Relaxed point defects in Ga4SeS3 (P63/mmc)

Each is one defect in a periodic cell, named by the atoms that it adds and removes. Nearby atoms may have rearranged, and its site needn't be the most stable one. Unless it was free, the lattice is the bulk crystal's, which may come from another functional.

One S vacancy (Ga48S35Se12, charge -2), loosely relaxed in HSE06:
95
Lattice="10.8658 6.2734 0 0 12.5467 0 0 0 15.7498" pbc="T T T"
Se 7.092 4.216 1.54
Se 3.652 10.504 1.531
Se 0.21 4.235 1.559
S 1.789 7.458 1.617
S 5.532 13.509 1.627
S 1.946 1.158 1.709
S 5.404 7.238 1.655
S 9.105 7.359 1.669
S 7.343 10.424 1.683
S 9.11 13.609 1.663
S 10.848 16.817 1.674
Ga 4.644 4.762 2.622
Ga 0.092 2.106 2.722
Ga 3.902 2.299 2.698
Ga 8.979 5.257 2.658
Ga 2.192 5.389 2.663
Ga 3.669 8.334 2.653
Ga 7.196 8.296 2.651
Ga 0.026 8.434 2.705
Ga 5.535 11.501 2.709
Ga 9.169 11.516 2.698
Ga 1.825 11.617 2.704
Ga 7.263 14.637 2.66
Ga 5.236 5.131 5
Ga 1.789 5.241 5.121
Ga 9.028 5.228 5.104
Ga 3.603 8.313 5.104
Ga 7.21 8.323 5.098
Ga 9.048 11.484 5.149
Ga 7.23 14.594 5.116
Ga 10.862 8.331 5.179
Ga 0.012 8.354 5.153
Ga 1.772 11.536 5.155
Ga 5.465 11.524 5.154
Ga 3.601 14.56 5.154
S 5.404 7.245 6.118
S 1.81 7.342 6.239
S 9.021 7.297 6.182
S 7.238 10.416 6.18
S 9.053 13.576 6.186
S 10.833 16.734 6.177
S 3.533 4.119 6.274
Se 7.165 4.189 6.273
Se 3.619 10.44 6.328
S 1.754 13.554 6.287
S 5.479 13.563 6.26
Se 10.832 10.436 6.411
Se 0 8.367 9.389
Se 7.242 8.367 9.386
Se 3.621 14.634 9.381
S 1.808 5.233 9.546
S 5.435 5.233 9.549
S 9.055 5.23 9.55
S 3.623 8.365 9.549
S 0.003 2.093 9.559
S 1.811 11.503 9.557
S 5.435 11.501 9.556
S 9.053 11.503 9.553
S 7.244 14.64 9.556
Ga 1.796 1.036 10.605
Ga 0.001 4.188 10.601
Ga 3.621 4.206 10.582
Ga 7.244 4.186 10.602
Ga 1.832 7.31 10.598
Ga 5.413 7.309 10.603
Ga 9.074 7.309 10.6
Ga 3.623 10.454 10.601
Ga 7.245 10.478 10.604
Ga 5.45 13.584 10.602
Ga 9.035 13.582 10.602
Ga 10.864 16.756 10.602
Ga 3.628 4.207 13.029
Ga 1.835 7.314 13.048
Ga 9.073 7.31 13.05
Ga 9.035 13.585 13.05
Ga 1.796 1.04 13.056
Ga 0.004 4.184 13.055
Ga 7.246 4.183 13.058
Ga 5.417 7.31 13.054
Ga 3.625 10.458 13.053
Ga 7.248 10.476 13.053
Ga 5.459 13.588 13.053
Ga 10.864 16.76 13.05
S 0 2.092 14.099
S 1.823 5.23 14.09
S 5.427 5.228 14.095
S 9.055 5.234 14.101
S 3.624 8.367 14.096
S 1.811 11.506 14.097
S 5.438 11.507 14.094
S 9.058 11.505 14.097
S 7.248 14.639 14.104
Se 3.627 2.105 14.264
Se 0 8.37 14.256
Se 7.246 8.364 14.268
